Relaxed structures: CaNiPN

In CaNiPN, every Ni atom was replaced by Cu or Zn. Each began in the structure of CaNiPN, and the atoms and the lattice relaxed within its symmetry.

CaNiPN (P4/nmm), relaxed in vdW-DF-cx (VASP):
{"group": "P4/nmm", "origin": 2, "cell": {"a": 3.623, "c": 8.121}, "sites": [["Ca", "2c", 0.25, 0.25, 0.6503], ["N", "2c", 0.25, 0.25, 0.3614], ["Ni", "2a", 0.25, 0.75, 0], ["P", "2c", 0.25, 0.25, 0.1587]]}

CaNiPN (P4/nmm), relaxed in revTPSS (VASP):
{"group": "P4/nmm", "origin": 2, "cell": {"a": 3.63, "c": 8.142}, "sites": [["Ca", "2c", 0.25, 0.25, 0.6531], ["N", "2c", 0.25, 0.25, 0.3599], ["Ni", "2a", 0.25, 0.75, 0], ["P", "2c", 0.25, 0.25, 0.1579]]}

CaNiPN (P4/nmm), relaxed in OFR2 (VASP):
{"group": "P4/nmm", "origin": 2, "cell": {"a": 3.62, "c": 8.122}, "sites": [["Ca", "2c", 0.25, 0.25, 0.6503], ["N", "2c", 0.25, 0.25, 0.3608], ["Ni", "2a", 0.25, 0.75, 0], ["P", "2c", 0.25, 0.25, 0.1575]]}

CaNiPN (P4/nmm), relaxed in HSE03 (our DFT code):
{"group": "P4/nmm", "origin": 2, "cell": {"a": 3.647, "c": 8.087}, "sites": [["Ca", "2c", 0.25, 0.25, 0.6505], ["N", "2c", 0.25, 0.25, 0.3577], ["Ni", "2a", 0.25, 0.75, 0], ["P", "2c", 0.25, 0.25, 0.1561]]}

CaNiPN (P4/nmm), relaxed in HSE06 (our DFT code):
{"group": "P4/nmm", "origin": 2, "cell": {"a": 3.644, "c": 8.085}, "sites": [["Ca", "2c", 0.25, 0.25, 0.6505], ["N", "2c", 0.25, 0.25, 0.3576], ["Ni", "2a", 0.25, 0.75, 0], ["P", "2c", 0.25, 0.25, 0.1561]]}

CaNiPN (P4/nmm), relaxed in LDA (SIESTA):
{"group": "P4/nmm", "origin": 2, "cell": {"a": 3.585, "c": 8.039}, "sites": [["Ca", "2c", 0.25, 0.25, 0.6499], ["N", "2c", 0.25, 0.25, 0.3622], ["Ni", "2a", 0.25, 0.75, 0], ["P", "2c", 0.25, 0.25, 0.1578]]}

CaCuPN (P4/nmm), relaxed in PBEsol (our DFT code):
{"group": "P4/nmm", "origin": 2, "cell": {"a": 3.697, "c": 8.196}, "sites": [["Ca", "2c", 0.25, 0.25, 0.6476], ["Cu", "2a", 0.25, 0.75, 0], ["N", "2c", 0.25, 0.25, 0.3649], ["P", "2c", 0.25, 0.25, 0.1636]]}

CaCuPN (P4/nmm), relaxed in vdW-DF-cx (VASP):
{"group": "P4/nmm", "origin": 2, "cell": {"a": 3.705, "c": 8.235}, "sites": [["Ca", "2c", 0.25, 0.25, 0.6478], ["Cu", "2a", 0.25, 0.75, 0], ["N", "2c", 0.25, 0.25, 0.3656], ["P", "2c", 0.25, 0.25, 0.1646]]}

CaCuPN (P4/nmm), relaxed in revTPSS (VASP):
{"group": "P4/nmm", "origin": 2, "cell": {"a": 3.71, "c": 8.263}, "sites": [["Ca", "2c", 0.25, 0.25, 0.6505], ["Cu", "2a", 0.25, 0.75, 0], ["N", "2c", 0.25, 0.25, 0.3646], ["P", "2c", 0.25, 0.25, 0.1644]]}

CaCuPN (P4/nmm), relaxed in OFR2 (VASP):
{"group": "P4/nmm", "origin": 2, "cell": {"a": 3.701, "c": 8.233}, "sites": [["Ca", "2c", 0.25, 0.25, 0.6477], ["Cu", "2a", 0.25, 0.75, 0], ["N", "2c", 0.25, 0.25, 0.3652], ["P", "2c", 0.25, 0.25, 0.1636]]}

CaCuPN (P4/nmm), relaxed in HSE03 (our DFT code):
{"group": "P4/nmm", "origin": 2, "cell": {"a": 3.726, "c": 8.287}, "sites": [["Ca", "2c", 0.25, 0.25, 0.6462], ["Cu", "2a", 0.25, 0.75, 0], ["N", "2c", 0.25, 0.25, 0.3641], ["P", "2c", 0.25, 0.25, 0.166]]}

CaCuPN (P4/nmm), relaxed in HSE06 (our DFT code):
{"group": "P4/nmm", "origin": 2, "cell": {"a": 3.723, "c": 8.284}, "sites": [["Ca", "2c", 0.25, 0.25, 0.6463], ["Cu", "2a", 0.25, 0.75, 0], ["N", "2c", 0.25, 0.25, 0.364], ["P", "2c", 0.25, 0.25, 0.166]]}

CaCuPN (P4/nmm), relaxed in LDA (SIESTA):
{"group": "P4/nmm", "origin": 2, "cell": {"a": 3.664, "c": 8.127}, "sites": [["Ca", "2c", 0.25, 0.25, 0.6488], ["Cu", "2a", 0.25, 0.75, 0], ["N", "2c", 0.25, 0.25, 0.3669], ["P", "2c", 0.25, 0.25, 0.164]]}

CaZnPN (P4/nmm), unstable to distortion according to a learned potential, relaxed in PBEsol (our DFT code):
{"group": "P4/nmm", "origin": 2, "cell": {"a": 3.817, "c": 8.436}, "sites": [["Ca", "2c", 0.25, 0.25, 0.6394], ["N", "2c", 0.25, 0.25, 0.3711], ["P", "2c", 0.25, 0.25, 0.1735], ["Zn", "2a", 0.25, 0.75, 0]]}

CaZnPN (P4/nmm), unstable to distortion according to a learned potential, relaxed in vdW-DF-cx (VASP):
{"group": "P4/nmm", "origin": 2, "cell": {"a": 3.821, "c": 8.489}, "sites": [["Ca", "2c", 0.25, 0.25, 0.6396], ["N", "2c", 0.25, 0.25, 0.3718], ["P", "2c", 0.25, 0.25, 0.1747], ["Zn", "2a", 0.25, 0.75, 0]]}

CaZnPN (P4/nmm), unstable to distortion according to a learned potential, relaxed in revTPSS (VASP):
{"group": "P4/nmm", "origin": 2, "cell": {"a": 3.814, "c": 8.519}, "sites": [["Ca", "2c", 0.25, 0.25, 0.6421], ["N", "2c", 0.25, 0.25, 0.3708], ["P", "2c", 0.25, 0.25, 0.1744], ["Zn", "2a", 0.25, 0.75, 0]]}

CaZnPN (P4/nmm), unstable to distortion according to a learned potential, relaxed in HSE03 (our DFT code):
{"group": "P4/nmm", "origin": 2, "cell": {"a": 3.866, "c": 8.496}, "sites": [["Ca", "2c", 0.25, 0.25, 0.6362], ["N", "2c", 0.25, 0.25, 0.3689], ["P", "2c", 0.25, 0.25, 0.1727], ["Zn", "2a", 0.25, 0.75, 0]]}

CaZnPN (P4/nmm), unstable to distortion according to a learned potential, relaxed in HSE06 (our DFT code):
{"group": "P4/nmm", "origin": 2, "cell": {"a": 3.864, "c": 8.491}, "sites": [["Ca", "2c", 0.25, 0.25, 0.6359], ["N", "2c", 0.25, 0.25, 0.3686], ["P", "2c", 0.25, 0.25, 0.1722], ["Zn", "2a", 0.25, 0.75, 0]]}

CaZnPN (P4/nmm), unstable to distortion according to a learned potential, relaxed in LDA (SIESTA):
{"group": "P4/nmm", "origin": 2, "cell": {"a": 3.77, "c": 8.35}, "sites": [["Ca", "2c", 0.25, 0.25, 0.6417], ["N", "2c", 0.25, 0.25, 0.373], ["P", "2c", 0.25, 0.25, 0.1737], ["Zn", "2a", 0.25, 0.75, 0]]}

CaZnPN (P4/nmm), held on the lattice of CaNiPN, relaxed in r2SCAN (our DFT code):
{"group": "P4/nmm", "origin": 2, "cell": {"a": 3.635, "c": 8.132}, "sites": [["Ca", "2c", 0.25, 0.25, 0.646], ["N", "2c", 0.25, 0.25, 0.3751], ["P", "2c", 0.25, 0.25, 0.175], ["Zn", "2a", 0.25, 0.75, 0]]}

CaZnPN (P4/nmm), held on the lattice of CaNiPN, relaxed in PBEsol (our DFT code):
{"group": "P4/nmm", "origin": 2, "cell": {"a": 3.617, "c": 8.091}, "sites": [["Ca", "2c", 0.25, 0.25, 0.6475], ["N", "2c", 0.25, 0.25, 0.3775], ["P", "2c", 0.25, 0.25, 0.1766], ["Zn", "2a", 0.25, 0.75, 0]]}

CaZnPN (P4/nmm), held on the lattice of CaNiPN, relaxed in vdW-DF-cx (VASP):
{"group": "P4/nmm", "origin": 2, "cell": {"a": 3.623, "c": 8.117}, "sites": [["Ca", "2c", 0.25, 0.25, 0.6476], ["N", "2c", 0.25, 0.25, 0.378], ["P", "2c", 0.25, 0.25, 0.1772], ["Zn", "2a", 0.25, 0.75, 0]]}

CaZnPN (P4/nmm), held on the lattice of CaNiPN, relaxed in revTPSS (VASP):
{"group": "P4/nmm", "origin": 2, "cell": {"a": 3.631, "c": 8.141}, "sites": [["Ca", "2c", 0.25, 0.25, 0.6499], ["N", "2c", 0.25, 0.25, 0.3769], ["P", "2c", 0.25, 0.25, 0.1765], ["Zn", "2a", 0.25, 0.75, 0]]}

CaZnPN (P4/nmm), held on the lattice of CaNiPN, relaxed in HSE03 (our DFT code):
{"group": "P4/nmm", "origin": 2, "cell": {"a": 3.647, "c": 8.086}, "sites": [["Ca", "2c", 0.25, 0.25, 0.6457], ["N", "2c", 0.25, 0.25, 0.376], ["P", "2c", 0.25, 0.25, 0.1757], ["Zn", "2a", 0.25, 0.75, 0]]}

CaZnPN (P4/nmm), held on the lattice of CaNiPN, relaxed in HSE06 (our DFT code):
{"group": "P4/nmm", "origin": 2, "cell": {"a": 3.644, "c": 8.083}, "sites": [["Ca", "2c", 0.25, 0.25, 0.6455], ["N", "2c", 0.25, 0.25, 0.3759], ["P", "2c", 0.25, 0.25, 0.1754], ["Zn", "2a", 0.25, 0.75, 0]]}

CaZnPN (P4/nmm), held on the lattice of CaNiPN, relaxed in LDA (SIESTA):
{"group": "P4/nmm", "origin": 2, "cell": {"a": 3.586, "c": 8.039}, "sites": [["Ca", "2c", 0.25, 0.25, 0.6489], ["N", "2c", 0.25, 0.25, 0.379], ["P", "2c", 0.25, 0.25, 0.1772], ["Zn", "2a", 0.25, 0.75, 0]]}
